Relaxed crystal structures

Li2Mg2Sb2H (P-42m), no spin, relaxed in r2SCAN+rVV10:
{"group": "P-42m", "cell": {"a": 6.672, "c": 6.599}, "sites": [["Sb", "1b", 0.5, 0.5, 0.5], ["Sb", "1c", 0, 0, 0.5], ["Sb", "2e", 0.5, 0, 0], ["Li", "4n", 0.2514, 0.2514, 0.2503], ["Mg", "4n", 0.2514, 0.2514, 0.7504], ["H", "2g", 0, 0, 0.0573]]}

Ti2Co2Sb2H (P-42m), no spin, relaxed in r2SCAN+rVV10:
{"group": "P-42m", "cell": {"a": 5.892, "c": 5.854}, "sites": [["Co", "1b", 0.5, 0.5, 0.5], ["Co", "1c", 0, 0, 0.5], ["Co", "2e", 0.5, 0, 0], ["Ti", "4n", 0.244, 0.244, 0.2446], ["Sb", "4n", 0.258, 0.258, 0.7439], ["H", "2g", 0, 0, 0.0668]]}
